Relaxed crystal structures

Sc6Si (Cmcm), relaxed in r2SCAN:
{"group": "Cmcm", "cell": {"a": 3.718, "b": 11.071, "c": 15.983}, "sites": [["Sc", "4a", 0, 0, 0], ["Sc", "4c", 0, 0.1261, 0.25], ["Sc", "8f", 0, 0.2956, 0.5834], ["Sc", "8f", 0, 0.4196, 0.1507], ["Si", "4c", 0, 0.8087, 0.25]]}

Sc6Si (Pbcm), relaxed in r2SCAN:
{"group": "Pbcm", "cell": {"a": 5.786, "b": 6.873, "c": 16.643}, "sites": [["Sc", "4c", 0.0972, 0.25, 0], ["Sc", "8e", 0.5999, 0.1106, 0.0848], ["Sc", "8e", 0.1003, 0.972, 0.1528], ["Sc", "4d", 0.6196, 0.8186, 0.25], ["Si", "4d", 0.1875, 0.6684, 0.25]]}

Sc6Si (P-1), relaxed in r2SCAN:
{"group": "P-1", "cell": {"a": 8.123, "b": 34.114, "c": 5.79, "alpha": 91.62, "beta": 90.34, "gamma": 89.84}, "sites": [["Sc", "2i", 0.2449, -0.0009, 0.25], ["Sc", "2i", 0.8833, 0.0469, 0.2513], ["Sc", "2i", 0.1195, 0.0492, 0.7591], ["Sc", "2i", 0.4856, 0.0641, 0.0088], ["Sc", "2i", 0.5196, 0.068, 0.511], ["Sc", "2i", 0.0235, 0.14, 0.0252], ["Sc", "2i", -0.0254, 0.1287, 0.5246], ["Sc", "2i", 0.3878, 0.1452, 0.2634], ["Sc", "2i", 0.6143, 0.1536, 0.7802], ["Sc", "2i", 0.2345, 0.1976, 0.652], ["Sc", "2i", 0.7312, 0.1968, 0.2888], ["Sc", "2i", 0.3961, 0.2309, 0.1128], ["Sc", "2i", 0.8871, 0.2244, 0.7953], ["Sc", "2i", 0.5413, 0.2538, 0.6203], ["Sc", "2i", 0.0506, 0.2503, 0.2883], ["Sc", "2i", 0.7004, 0.2873, 0.1287], ["Sc", "2i", 0.1957, 0.2875, 0.7977], ["Sc", "2i", 0.8516, 0.3136, 0.6227], ["Sc", "2i", 0.3494, 0.3164, 0.3112], ["Sc", "2i", 0.0024, 0.3453, 0.1402], ["Sc", "2i", 0.5044, 0.3457, 0.8113], ["Sc", "2i", 0.1502, 0.3781, 0.6417], ["Sc", "2i", 0.6525, 0.3781, 0.3211], ["Sc", "2i", 0.2998, 0.4079, 0.1441], ["Sc", "2i", 0.8004, 0.4078, 0.826], ["Sc", "2i", 0.4498, 0.4386, 0.6514], ["Sc", "2i", 0.9509, 0.4389, 0.328], ["Sc", "2i", 0.6002, 0.4693, 0.1552], ["Sc", "2i", 0.1006, 0.4695, 0.8345], ["Sc", "2i", 0.7493, 0.4998, 0.6601], ["Si", "2i", 0.6086, -0.0003, 0.2645], ["Si", "2i", 0.1955, 0.0783, 0.2744], ["Si", "2i", 0.8002, 0.0807, 0.8065], ["Si", "2i", 0.7032, 0.1178, 0.2252], ["Si", "2i", 0.3018, 0.1208, 0.7463]]}

Sc6Si (P-3m1), relaxed in r2SCAN:
{"group": "P-3m1", "cell": {"a": 3.298, "c": 17.359}, "sites": [["Si", "1a", 0, 0, 0], ["Sc", "2d", "1/3", "2/3", 0.1161], ["Sc", "2d", "2/3", "1/3", 0.272], ["Sc", "2d", "1/3", "2/3", 0.4248]]}

Sc6Si (R-3), relaxed in r2SCAN:
{"group": "R-3", "cell": {"a": 5.932, "c": 16.826}, "sites": [["Si", "3a", 0, 0, 0], ["Sc", "18f", 0.3656, -0.0005, 0.0849]]}

Sc6Si (P63/mmc), relaxed in r2SCAN:
{"group": "P6_3/mmc", "cell": {"a": 9.008, "c": 9.271}, "sites": [["Sc", "12k", 0.205, 0.41, 0.0464], ["Sc", "6h", 0.5314, 0.0628, 0.25], ["Sc", "6h", 0.8914, 0.7828, 0.25], ["Si", "2a", 0, 0, 0], ["Si", "2c", "1/3", "2/3", 0.25]]}

Sc6Si (P21), relaxed in r2SCAN:
{"group": "P2_1", "cell": {"a": 8.109, "b": 5.796, "c": 27.415, "beta": 91.65}, "sites": [["Sc", "2a", 0.7543, 0.0011, 0.0425], ["Sc", "2a", 0.7532, 0.5012, 0.0385], ["Sc", "2a", 0.136, 0.2556, 0.0619], ["Sc", "2a", 0.3762, 0.7505, 0.0656], ["Sc", "2a", 0.5126, 0.2626, 0.125], ["Sc", "2a", 0.0183, 0.7554, 0.1274], ["Sc", "2a", 0.1588, 0.2444, 0.1789], ["Sc", "2a", 0.3867, 0.7375, 0.1913], ["Sc", "2a", 0.744, -0.0001, 0.196], ["Sc", "2a", 0.8119, 0.4914, 0.2078], ["Sc", "2a", 0.476, 0.2476, 0.2542], ["Sc", "2a", 0.0425, 0.8753, 0.2521], ["Sc", "2a", 0.6476, 0.7306, 0.2947], ["Sc", "2a", 0.145, 0.4026, 0.292], ["Sc", "2a", 0.8047, 0.2192, 0.3215], ["Sc", "2a", 0.309, 0.9034, 0.3299], ["Sc", "2a", 0.9623, 0.7292, 0.3657], ["Sc", "2a", 0.4614, 0.3992, 0.3684], ["Sc", "2a", 0.1126, 0.2228, 0.4044], ["Sc", "2a", 0.6173, 0.908, 0.4052], ["Sc", "2a", 0.2677, 0.7248, 0.4435], ["Sc", "2a", 0.7688, 0.4029, 0.4418], ["Sc", "2a", 0.4219, 0.2225, 0.4813], ["Sc", "2a", 0.9237, 0.9019, 0.4817], ["Si", "2a", 0.4509, 0.2522, 0.0268], ["Si", "2a", 0.0571, 0.7496, 0.0281], ["Si", "2a", 0.8735, 0.2609, 0.121], ["Si", "2a", 0.6544, 0.7246, 0.1219]]}

Sc6Si (C2/m), relaxed in r2SCAN:
{"group": "C2/m", "cell": {"a": 11.484, "b": 3.569, "c": 47.975, "beta": 97.29}, "sites": [["Sc", "4i", 0.0062, 0, 0.1333], ["Sc", "4i", 0.051, 0, 0.3764], ["Sc", "4i", 0.045, 0, 0.4678], ["Sc", "4i", 0.0879, 0, 0.0444], ["Sc", "4i", 0.1282, 0, 0.3118], ["Sc", "4i", 0.1798, 0, 0.2218], ["Sc", "4i", 0.2209, 0, 0.7254], ["Sc", "4i", 0.2352, 0, 0.6358], ["Sc", "4i", 0.2728, 0, 0.8325], ["Sc", "4i", 0.3097, 0, 0.9013], ["Sc", "4i", 0.3239, 0, 0.4802], ["Sc", "4i", 0.3095, 0, 0.5716], ["Sc", "4i", 0.3669, 0, 0.0099], ["Sc", "4i", 0.4037, 0, 0.0789], ["Sc", "4i", 0.4093, 0, 0.3251], ["Sc", "4i", 0.4044, 0, 0.416], ["Sc", "4i", 0.4599, 0, 0.1874], ["Sc", "4i", 0.4935, 0, 0.2581], ["Si", "4i", 0.1344, 0, 0.7783], ["Si", "4i", 0.2283, 0, 0.9556], ["Si", "4i", 0.3226, 0, 0.1332]]}

Sc6Si (Cmcm), no spin, relaxed in r2SCAN:
{"group": "Cmcm", "cell": {"a": 8.868, "b": 7.721, "c": 9.213}, "sites": [["Sc", "8e", 0.1743, 0, 0], ["Sc", "8f", 0, 0.3457, 0.0838], ["Sc", "8g", 0.1741, 0.7027, 0.25], ["Si", "4c", 0, 0.036, 0.25]]}

Sc6Si (P-1), no spin, relaxed in r2SCAN:
{"group": "P-1", "cell": {"a": 8.067, "b": 34.001, "c": 5.838, "alpha": 91.69, "beta": 90.38, "gamma": 88.77}, "sites": [["Sc", "2i", 0.2437, -0.0012, 0.2521], ["Sc", "2i", 0.8793, 0.0466, 0.2489], ["Sc", "2i", 0.1162, 0.0496, 0.7592], ["Sc", "2i", 0.4799, 0.0633, 0.0093], ["Sc", "2i", 0.517, 0.0694, 0.5119], ["Sc", "2i", 0.0128, 0.1412, 0.0272], ["Sc", "2i", -0.0392, 0.1287, 0.5242], ["Sc", "2i", 0.3751, 0.1452, 0.264], ["Sc", "2i", 0.6028, 0.1549, 0.7852], ["Sc", "2i", 0.2208, 0.1979, 0.6477], ["Sc", "2i", 0.7144, 0.197, 0.294], ["Sc", "2i", 0.3764, 0.2306, 0.1093], ["Sc", "2i", 0.8685, 0.2254, 0.7891], ["Sc", "2i", 0.5217, 0.2546, 0.6196], ["Sc", "2i", 0.0331, 0.2498, 0.2825], ["Sc", "2i", 0.683, 0.2876, 0.1285], ["Sc", "2i", 0.1785, 0.288, 0.7947], ["Sc", "2i", 0.836, 0.3145, 0.6208], ["Sc", "2i", 0.3331, 0.3169, 0.3087], ["Sc", "2i", -0.0129, 0.3457, 0.1359], ["Sc", "2i", 0.4901, 0.3464, 0.8117], ["Sc", "2i", 0.1385, 0.3784, 0.6405], ["Sc", "2i", 0.6404, 0.3785, 0.3207], ["Sc", "2i", 0.2916, 0.4078, 0.1441], ["Sc", "2i", 0.793, 0.4076, 0.8247], ["Sc", "2i", 0.4442, 0.439, 0.6512], ["Sc", "2i", 0.946, 0.4389, 0.3276], ["Sc", "2i", 0.5968, 0.4693, 0.1555], ["Sc", "2i", 0.0971, 0.4696, 0.8335], ["Sc", "2i", 0.7497, 0.4998, 0.6616], ["Si", "2i", 0.6063, -0.0004, 0.2716], ["Si", "2i", 0.1887, 0.0785, 0.2748], ["Si", "2i", 0.7934, 0.0813, 0.8128], ["Si", "2i", 0.6946, 0.1178, 0.2183], ["Si", "2i", 0.2918, 0.1214, 0.7491]]}
